Relaxed point defects in MgHg2S3 (Imm2)

Each is one defect in a periodic cell, named by the atoms that it adds and removes. Nearby atoms may have rearranged, and its site needn't be the most stable one. Unless it was free, the lattice is the bulk crystal's, which may come from another functional.

Ge in place of one S atom (GeHg16Mg8S23, charge -2), loosely relaxed in r2SCAN+rVV10:
48
Lattice="8.251 0 -5.7812 -8.251 0 -5.7812 0 12.3126 0" pbc="T T T"
Hg -0.031 7.924 -11.473
S 0.007 10.135 -10.183
Ge 0.005 1.533 -10.131
S 0.002 5.957 -9.975
Mg -2.017 6.201 -8.652
Mg 2.022 6.213 -8.656
Hg -1.747 2.372 -8.621
Hg 1.706 2.415 -8.598
Hg -2.003 10.525 -8.623
Hg 2.009 10.518 -8.608
S -2.069 8.228 -7.306
S 2.055 8.232 -7.298
S -6.151 12.292 -7.195
S 6.154 12.295 -7.192
S -2.163 4.348 -7.077
S 2.173 4.371 -7.065
S -2.098 0.054 -6.971
S 2.098 0.067 -6.983
Mg -4.173 0 -5.753
Mg 4.167 0 -5.759
Hg -8.209 3.572 -5.755
Hg -4.144 8.115 -5.841
Hg 4.134 8.12 -5.841
Hg -0.015 8.184 -5.812
Mg 0.004 12.299 -5.774
Hg -4.299 3.993 -5.677
Hg 4.328 3.999 -5.69
Hg 0 4.146 -5.743
S -0.01 1.989 -4.379
S -4.23 10.278 -4.417
S 0.008 10.313 -4.363
S 4.225 10.282 -4.416
S -4.21 1.933 -4.283
S 4.185 1.938 -4.296
S -4.184 6.167 -4.207
S 0.004 6.217 -4.189
S 4.197 6.171 -4.212
Mg -2.1 6.206 -2.953
Mg 2.112 6.213 -2.961
Hg -2.151 10.297 -2.987
Hg 2.158 10.27 -2.963
Hg -2.113 2.128 -2.929
Hg 2.087 2.12 -2.931
S -2.03 4.257 -1.554
S 2.07 4.26 -1.567
S -2.032 8.168 -1.529
S 2.013 8.154 -1.511
Mg 0.002 11.939 -0.249

Ge in place of one S atom (GeHg16Mg8S23), loosely relaxed in r2SCAN+rVV10:
48
Lattice="8.251 0 -5.7812 -8.251 0 -5.7812 0 12.3126 0" pbc="T T T"
S 0.012 5.72 -9.967
S 0.001 11.427 -9.906
Ge -0.004 1.434 -9.624
Mg -2.009 6.203 -8.705
Mg 2.032 6.208 -8.708
Hg -2.045 2.242 -8.5
Hg 2.022 2.253 -8.496
Hg -2.222 10.611 -8.507
Hg 2.217 10.587 -8.504
S -2.01 8.261 -7.383
S 2.01 8.255 -7.371
S -6.066 0.015 -7.305
S 6.073 0.02 -7.298
S -2.17 4.351 -7.123
S 2.181 4.356 -7.121
S -2.14 0.094 -6.817
S 2.142 0.095 -6.836
Hg -4.056 8.043 -5.907
Hg 4.062 8.045 -5.894
Hg 0.004 4.161 -5.813
Hg -0.01 8.154 -5.813
Hg -4.323 4.104 -5.746
Hg 4.327 4.101 -5.739
Mg -4.247 12.303 -5.681
Mg 0.006 12.307 -5.699
Mg 4.242 12.301 -5.685
S -0.009 2.038 -4.39
S -4.243 10.22 -4.434
S 4.24 10.221 -4.43
S 0.004 10.28 -4.36
S -4.213 2.01 -4.338
S 4.198 2.006 -4.336
S -4.142 6.175 -4.2
S 0.009 6.196 -4.211
S 4.162 6.174 -4.194
Hg -2.126 2.211 -2.998
Hg 2.1 2.204 -3.003
Hg 2.146 10.228 -3.002
Hg -2.145 10.254 -3.02
Mg -2.066 6.168 -2.94
Mg 2.082 6.166 -2.935
S -1.91 4.226 -1.466
S 1.915 4.219 -1.47
S -2.027 8.149 -1.493
S 2.017 8.139 -1.479
Mg 0.005 12.234 -0.603
Hg -0.022 7.325 -0.204
Hg -0.004 2.909 -0.149

Ge in place of one S atom (GeHg16Mg8S23, charge +2), relaxed in r2SCAN+rVV10:
48
Lattice="8.251 0 -5.7812 -8.251 0 -5.7812 0 12.3126 0" pbc="T T T"
S -0.056 6.54 -10.137
S -0.028 10.562 -10.027
Ge -0.354 3.271 -9.105
Mg 1.945 6.167 -8.843
Mg -2.048 6.331 -8.78
Hg -2.161 9.884 -8.731
Hg 2.045 10.108 -8.55
Hg 2.769 1.743 -8.507
Hg -1.201 1.062 -8.427
S 1.486 3.901 -7.865
S -2 4.146 -7.692
S 6.011 4.225 -7.281
S 6.15 0.083 -7.192
S 1.97 7.997 -7.231
S -6.193 0.106 -7.146
S -2.074 8.031 -7.09
S 2.108 12.23 -7.018
S -2.063 11.759 -6.852
Hg 4.148 8.084 -5.976
Hg -0.401 4.283 -5.754
Mg -4.179 12.307 -5.821
Hg 8.047 4.2 -5.677
Hg -4.234 8.21 -5.735
Mg 0.029 12.249 -5.688
Mg 4.195 12.282 -5.74
Hg -4.586 4.144 -5.633
Hg -0.002 8.312 -5.633
Hg 4.52 3.926 -5.213
S -3.856 2.02 -4.509
S 0.097 2.074 -4.524
S 4.171 10.215 -4.485
S -4.271 10.357 -4.366
S 4.081 6.169 -4.255
S -4.14 6.148 -4.211
S -0.018 6.153 -4.203
S 0.1 10.358 -4.211
S 4.42 1.762 -4.134
Hg -2.154 10.343 -3.054
Hg 2.19 2.099 -3.045
Mg -2.075 6.216 -2.896
Mg 2.044 6.152 -2.898
Hg -1.707 2.162 -2.818
Hg 2.278 10.319 -2.843
S -2.031 8.252 -1.576
S 1.849 4.145 -1.509
S 2.055 8.168 -1.526
Mg -0.029 12.036 -0.318
Hg 0.009 8.566 -0.069

Ge in place of one S atom (GeHg16Mg8S23, charge +4), loosely relaxed in r2SCAN+rVV10:
48
Lattice="8.251 0 -5.7812 -8.251 0 -5.7812 0 12.3126 0" pbc="T T T"
Hg 0.112 8.292 -11.308
S 0.049 10.457 -10.052
S 0.02 6.135 -9.946
Mg -2.042 6.184 -8.663
Mg 2.097 6.163 -8.681
Hg -2.066 10.111 -8.667
Hg 2.108 10.145 -8.564
Hg 2.526 1.924 -8.257
Hg -2.419 2.026 -7.989
S 2.025 4.149 -7.302
S -6.013 4.156 -7.311
S 6.156 3.951 -7.185
S -2.073 4.267 -7.166
S -6.196 8.089 -7.173
S -1.961 8.106 -7.179
S 1.974 8.068 -7.189
S -6.031 12.202 -7.17
S 6.248 0.33 -7.005
S -2.044 12.154 -7.041
S 2.11 12.194 -7.018
Hg 4.116 8.2 -5.943
Hg -4.072 8.2 -5.83
Mg 0.028 12.29 -5.772
Hg 0.022 4.33 -5.723
Hg 3.878 4.407 -5.675
Mg -4.089 12.238 -5.709
Mg 4.147 12.267 -5.704
Hg -4.103 4.33 -5.57
Hg 0.012 8.266 -5.576
Ge 6.651 2.139 -5.474
S 0.186 2.049 -4.496
S 4.484 2.072 -4.477
S -4.215 2.013 -4.441
S 4.232 10.256 -4.425
S -4.152 10.291 -4.313
S 4.183 6.301 -4.174
S 0.067 10.422 -4.212
S 0.011 6.186 -4.077
S -4.059 6.282 -4.081
Hg -1.989 2.02 -3.352
Hg -2.08 9.79 -3.126
Mg 2.132 6.191 -2.911
Hg 2.269 10.053 -2.934
Mg -2.033 6.086 -2.771
Hg 1.782 1.96 -2.607
S -1.924 8.078 -1.356
Mg 0.073 11.563 -0.585
Hg 0.158 4.678 -0.338

Ge in place of one S atom (GeHg16Mg8S23, charge -1, atomic moments summing to 0.6 μB), loosely relaxed in r2SCAN+rVV10:
48
Lattice="8.251 0 -5.7812 -8.251 0 -5.7812 0 12.3126 0" pbc="T T T"
Hg -0.01 8.06 -11.455
Ge 0.162 1.706 -10.281
S 0.003 10.263 -10.153
S -0.037 6.032 -9.997
Hg -1.608 2.383 -8.655
Mg 2.014 6.147 -8.689
Mg -2.06 6.196 -8.653
Hg 2.057 10.386 -8.635
Hg -2.044 10.474 -8.558
Hg 1.818 2.032 -8.411
S -2.076 8.214 -7.29
S 2.057 8.156 -7.299
S -6.065 12.27 -7.257
S 6.211 0.013 -7.162
S 2.062 4.243 -7.159
S -2.182 4.314 -7.106
S -2.042 0.13 -7.035
S 2.14 12.244 -6.918
Mg -4.118 0.03 -5.791
Hg 8.011 3.805 -5.778
Hg 4.128 8.113 -5.822
Hg -4.157 8.152 -5.807
Hg -0.009 8.199 -5.811
Mg 4.244 0.02 -5.71
Hg -4.32 4.023 -5.71
Hg 4.162 4.035 -5.698
Hg -0.056 4.175 -5.712
Mg 0.001 12.299 -5.744
S 0.022 1.997 -4.369
S -4.171 10.326 -4.418
S -0.013 10.308 -4.354
S 4.252 10.272 -4.421
S -4.259 1.944 -4.291
S 4.277 1.976 -4.272
S -4.188 6.169 -4.222
S 0.001 6.224 -4.185
S 4.141 6.155 -4.196
Hg -2.107 2.084 -2.974
Mg -2.107 6.232 -2.968
Hg 2.16 10.231 -3.014
Hg 2.144 2.135 -2.921
Mg 2.076 6.188 -2.905
Hg -2.141 10.281 -2.914
S -2.181 4.248 -1.608
S 1.97 4.226 -1.507
S -2.035 8.16 -1.498
S 2.017 8.166 -1.497
Mg 0.108 11.968 -0.315

Ge in place of one S atom (GeHg16Mg8S23, charge +1, atomic moments summing to 0.6 μB), loosely relaxed in r2SCAN+rVV10:
48
Lattice="8.251 0 -5.7812 -8.251 0 -5.7812 0 12.3126 0" pbc="T T T"
S 0.007 5.657 -9.983
S -0.002 11.479 -9.913
Ge -0.005 1.453 -9.581
Mg -2.009 6.17 -8.722
Mg 2.022 6.176 -8.726
Hg -2.276 10.523 -8.495
Hg 2.267 10.502 -8.494
Hg -2.121 2.234 -8.306
Hg 2.114 2.223 -8.314
S -1.993 8.226 -7.393
S 1.983 8.218 -7.38
S -2.175 4.374 -7.062
S 2.162 4.37 -7.075
S -2.133 0.061 -6.842
S 2.15 0.056 -6.849
Hg -4.053 8.028 -5.93
Hg 4.045 8.02 -5.922
Hg -4.415 4.183 -5.752
Hg 4.386 4.164 -5.753
Hg -0.018 8.145 -5.791
Hg -0.003 4.161 -5.734
Mg -4.275 12.306 -5.706
Mg 0.011 12.303 -5.689
Mg 4.284 12.299 -5.7
S -4.237 10.215 -4.469
S 4.234 10.208 -4.465
S -4.338 2.026 -4.361
S -0.005 2.023 -4.373
S 4.335 2.017 -4.354
S 0.002 10.274 -4.373
S -4.134 6.186 -4.185
S 0.008 6.211 -4.195
S 4.147 6.176 -4.184
Hg -2.198 2.204 -3.062
Hg 2.182 2.204 -3.062
Hg -2.151 10.23 -3.033
Hg 2.145 10.199 -3.019
Mg -2.058 6.176 -2.92
Mg 2.073 6.176 -2.916
S -2.17 0.03 -1.564
S 2.186 0.024 -1.575
S -1.888 4.192 -1.502
S 1.878 4.187 -1.507
S 2.003 8.15 -1.455
S -2.021 8.161 -1.472
Mg 0.011 12.227 -0.631
Hg -0.031 7.339 -0.151
Hg -0.016 2.927 -0.106

Ge in place of one S atom (GeHg16Mg8S23, charge +3, atomic moments summing to 0.6 μB), relaxed in r2SCAN+rVV10:
48
Lattice="8.251 0 -5.7812 -8.251 0 -5.7812 0 12.3126 0" pbc="T T T"
S 0.105 10.208 -10.077
S 0.088 5.697 -9.999
Hg 1.128 1.464 -9.574
Hg -2.075 10.076 -8.804
Ge 0.22 3.778 -8.665
Mg -2.035 6.088 -8.701
Mg 2.153 6.27 -8.667
Hg -2.679 1.673 -8.51
Hg 2.129 10.388 -8.413
S -1.737 3.943 -7.478
S 2.082 0.256 -7.256
S -5.908 4.04 -7.348
S 1.938 4.264 -7.25
S -2.003 8.049 -7.287
S -6.066 8.055 -7.268
S 2.058 8.177 -7.238
S -6.101 12.135 -7.091
S -1.969 12.133 -7.132
S 6.289 12.269 -7.006
Mg 0.128 0.036 -5.888
Mg 4.104 0.035 -5.936
Hg -0.002 8.342 -5.768
Hg -4.017 8.438 -5.813
Hg 4.118 8.354 -5.805
Mg -8.138 12.111 -5.789
Mg -4.02 12.207 -5.811
Hg 4.472 4.181 -5.485
Hg -4.373 4.068 -5.186
Hg 0.216 4.198 -5.237
S 3.928 1.988 -4.472
S -4.338 1.808 -4.366
S -0.126 1.934 -4.36
S 0.004 10.424 -4.375
S 4.12 10.432 -4.409
S -4.101 6.287 -4.278
S -4.098 10.35 -4.262
S 4.199 6.27 -4.247
S 0.052 6.334 -4.092
Hg 2.059 10.118 -2.954
Hg -2.32 1.738 -2.936
Mg 2.191 6.103 -2.911
Mg -2.091 6.166 -2.94
Hg 1.811 1.753 -2.804
Hg -2.014 10.231 -2.826
S -2.192 4.078 -1.637
S -2.048 8.078 -1.454
Hg 0.068 4.3 -0.84
Hg 0.079 8.463 -0.247
